Ta5C3As2 (R-3m)

Ta5C3As2 was built from Ti5C3P2 (R-3m; itself a constructed crystal) by replacing Ti by Ta, then replacing P by As.

How was it computed?
Our DFT code relaxed the cell in r2SCAN, with our DFT code's soft PAW datasets, plane waves to 500 eV, Gaussian smearing of 0.1 eV. A copy was also relaxed with the hybrid HSE06 (our DFT code), the machine-learned potential PET-OMat-S and the hybrid HSE12s (our DFT code).

Computing times, on virtual CPUs of a shared AMD EPYC server
Method | k-points | One run
r2SCAN (our DFT code) | 12×12×12 | 2.8 min on 1 CPU
r2SCAN (VASP) | 12×12×12 | not given
r2SCAN+SOC (our DFT code) | 12×12×12 | 4.1 min on 6 CPUs
HSE06 (our DFT code) | 11×11×11 | 60 s on 16 CPUs
HSE12s (our DFT code) | 11×11×11 | 93 s on 16 CPUs
PET-OMat-S | n/a | under 1 s on 1 CPU
One run is the wall time to compute the 10-atom cell from scratch, at fixed geometry with those k-points, plus any analysis of its bands, orbitals and charges, which differs between methods.

The formation energy's elemental references include diamond-cubic C. HSE06 tends to make a metal's bands too wide and its moments too large, so a GGA is often nearer to measurement. HSE12s tends to make a metal's bands too wide and its moments too large, so a GGA is often nearer to measurement. HSE12s is a refit of the screened hybrid HSE06, with more exact exchange of half the range. The density of states is a broadened average over interpolated bands, and can be 20% or more from the value at the Fermi level itself.

Where are the atoms?
data_Ta5C3As2
_symmetry_space_group_name_H-M 'R-3m'
_symmetry_Int_Tables_number 166
_cell_length_a 3.264
_cell_length_b 3.264
_cell_length_c 43.834
_cell_angle_alpha 90
_cell_angle_beta 90
_cell_angle_gamma 120
loop_
_atom_site_label
_atom_site_fract_x
_atom_site_fract_y
_atom_site_fract_z
C1 0 0 0.5
C2 0 0 0.3623
As1 0 0 0.098
Ta1 0 0 0
Ta2 0 0 0.1927
Ta3 0 0 0.2779

What does the calculation predict?
Method | Formation energy (eV/atom) | Volume per atom (Å³) | Bulk modulus (GPa) | Density of states at E_F (states/eV per atom)
r2SCAN | −0.657 | 13.48 | n/a | 0.38
HSE06 | −0.692 | 13.35 | n/a | 0.27
PET-OMat-S | −0.577 | 13.72 | 228 | n/a
HSE12s | n/a | 13.30 | n/a | 0.28

It has no band gap in r2SCAN, and the states at the Fermi level are mainly Ta d. It has none in HSE06 or HSE12s either.

What is known of its stability?
At 0 K, PET-OMat-S finds no imaginary vibration in a supercell of 40 atoms.